Relaxed surfaces of VO5Ba3 (P4/mmm)

Miller indices refer to the conventional cell with roughly a = 3.9 Å, c = 9.4 Å. A slab's termination, or an adsorbate's site, needn't be the most stable one. Unless it was free, the lattice is the bulk crystal's, which may come from another functional.

A (001) slab (12 Ba, 20 O and 4 V atoms), relaxed in r2SCAN with the first 14 atoms held:
36
Lattice="5.6656 0 0 0 5.6656 0 0 0 31.5804" pbc="T T F"
V 0 0 12.529
O 1.416 1.416 12.529
O 4.249 1.416 12.529
V 2.833 2.833 12.529
O 1.416 4.249 12.529
O 4.249 4.249 12.529
O 0 0 14.422
Ba 2.833 0 14.368
Ba 0 2.833 14.368
O 2.833 2.833 14.422
Ba 0 0 17.158
O 2.833 0 17.158
O 0 2.833 17.158
Ba 2.833 2.833 17.158
Ba 0 0 7.945
Ba 2.833 2.833 7.945
O 2.833 0 8.023
O 0 2.833 8.023
O 0 0 10.619
O 2.833 2.833 10.619
Ba 2.833 0 10.694
Ba 0 2.833 10.694
O 0 0 19.886
Ba 2.833 0 19.933
Ba 0 2.833 19.933
O 2.833 2.833 19.886
V 0 0 21.803
O 1.416 1.416 21.799
O 4.249 1.416 21.799
V 2.833 2.833 21.803
O 1.416 4.249 21.799
O 4.249 4.249 21.799
O 0 0 23.647
Ba 2.833 0 23.606
Ba 0 2.833 23.606
O 2.833 2.833 23.647

A (110) slab (24 Ba, 40 O and 8 V atoms), relaxed in r2SCAN:
72
Lattice="5.6656 0 0 0 18.5166 0 0 0 27.1311" pbc="T T F"
O 1.189 0 8.079
O 1.189 9.258 8.079
V 2.503 0 9.241
O 2.913 1.818 9.212
O 2.913 7.44 9.212
V 2.504 9.258 9.241
O 2.913 11.077 9.212
O 2.913 16.698 9.212
Ba 5.572 1.908 9.292
Ba 5.572 7.35 9.292
Ba 5.572 11.167 9.292
Ba 5.572 16.608 9.292
Ba 2.754 4.629 9.379
Ba 2.754 13.887 9.379
O 0.171 4.629 9.647
O 0.171 13.887 9.647
O 4.357 0 10.745
O 4.357 9.258 10.745
O 1.477 0 10.754
O 1.477 9.258 10.754
O 2.905 4.629 11.922
O 2.905 13.887 11.922
V 5.622 0 12.134
Ba 2.857 1.825 12.127
O 0.093 1.905 12.133
O 0.093 7.353 12.133
Ba 2.857 7.433 12.127
V 5.622 9.258 12.134
Ba 2.857 11.084 12.127
O 0.093 11.163 12.133
O 0.093 16.611 12.133
Ba 2.857 16.691 12.127
Ba 0.019 4.629 12.164
Ba 0.019 13.887 12.164
O 4.292 0 13.504
O 4.292 9.258 13.504
O 1.459 0 13.627
O 1.459 9.258 13.627
V 2.789 0 14.997
Ba 0.024 1.825 15.004
O 2.926 1.905 14.998
Ba 2.852 4.629 14.967
Ba 0.024 7.433 15.004
O 2.926 7.353 14.998
V 2.79 9.258 14.997
Ba 0.024 11.084 15.004
O 2.926 11.163 14.998
Ba 2.852 13.887 14.967
O 2.926 16.612 14.998
Ba 0.024 16.691 15.004
O 0.072 4.629 15.209
O 0.072 13.887 15.209
O 1.524 0 16.387
O 4.31 0 16.377
O 1.524 9.258 16.387
O 4.31 9.258 16.377
O 3.004 4.629 17.484
O 3.004 13.888 17.484
Ba 2.739 1.908 17.839
Ba 5.587 4.629 17.752
Ba 2.739 7.35 17.839
Ba 2.739 11.167 17.839
Ba 5.587 13.887 17.752
Ba 2.739 16.608 17.839
V 5.336 0 17.89
O 0.081 1.818 17.919
O 0.081 7.44 17.919
V 5.336 9.258 17.89
O 0.081 11.077 17.919
O 0.081 16.698 17.919
O 4.021 0 19.052
O 4.021 9.258 19.052

A (311) slab (30 Ba, 50 O and 10 V atoms, net moment 1.2 μB), relaxed in r2SCAN with the first 36 atoms held:
90
Lattice="10.0879 0 0 -4.7728 11.7351 0 0 0 28.73" pbc="T T F"
Ba 6.014 3.814 12.044
O 3.578 9.661 12.036
V 5.315 10.367 12.293
Ba -0.699 5.186 12.542
O -3.036 11.074 12.55
Ba 4.248 0.36 12.921
O 9.292 0.36 12.921
O 1.862 6.228 12.921
O 6.906 6.228 12.921
O 6.76 1.382 13.292
Ba 4.423 7.27 13.299
V 8.497 2.088 13.548
O 0.146 2.795 13.805
Ba -2.29 8.642 13.797
Ba 2.658 3.816 14.176
O 7.701 3.816 14.176
O 0.271 9.684 14.176
O 5.315 9.684 14.176
O 5.169 4.837 14.547
Ba 2.832 10.725 14.554
V 6.906 5.544 14.803
Ba 0.892 0.363 15.053
O -1.445 6.251 15.06
O 3.453 1.404 15.431
O 8.497 1.404 15.431
Ba 1.067 7.272 15.431
O 6.111 7.272 15.431
Ba 6.014 2.446 15.809
O 3.578 8.293 15.802
V 5.315 9 16.059
Ba -0.699 3.819 16.308
O -3.036 9.706 16.315
O 1.862 4.86 16.686
O 6.906 4.86 16.686
Ba -0.524 10.728 16.686
O 4.52 10.728 16.686
O 5.49 10.898 7.516
Ba 0.878 9.658 8.2
V 0.321 0.214 8.771
O 2.772 10.407 8.761
Ba -0.801 6.435 8.933
O 1.989 0.705 8.957
O 9.364 1.575 9.047
Ba 4.339 1.724 9.316
O 6.942 7.529 9.323
O 6.866 2.697 9.394
O 1.578 7.48 9.398
Ba 4.392 8.633 9.399
O -0.006 4.156 9.703
V 8.41 3.376 9.895
Ba -2.243 9.924 10.207
O 5.394 11.014 10.271
O 0.08 11.228 10.349
O 7.686 5.095 10.433
Ba 2.606 5.339 10.488
Ba 7.575 0.252 10.72
O 4.983 6.19 10.867
V 6.789 6.875 10.95
O -1.265 7.616 11.262
Ba 0.937 1.798 11.388
O 3.476 2.751 11.52
O 8.544 2.757 11.61
O 6.106 8.616 11.637
Ba 1.104 8.6 11.812
Ba 4.431 5.808 16.991
O 1.878 11.694 17.093
V 8.512 0.701 17.389
Ba -2.196 7.226 17.534
O 0.219 1.464 17.65
O 0.446 8.211 17.665
Ba 2.638 2.444 17.845
O 7.683 2.455 17.954
O 5.32 8.325 17.972
Ba 2.772 9.374 18.23
O 5.039 3.49 18.376
V 6.972 4.148 18.726
O 3.476 0.179 18.778
O -1.314 4.86 18.767
Ba -3.725 10.794 18.826
O 8.484 0.114 19.096
Ba 1.049 5.962 19.075
O 6.149 5.967 19.298
Ba 5.861 1.065 19.364
V 5.257 7.534 19.647
O 3.558 6.936 19.769
Ba -0.555 2.637 19.945
O 1.888 3.782 20.026
O 6.866 3.442 20.318
Ba 4.244 4.446 20.634
O 5.892 8.761 20.602
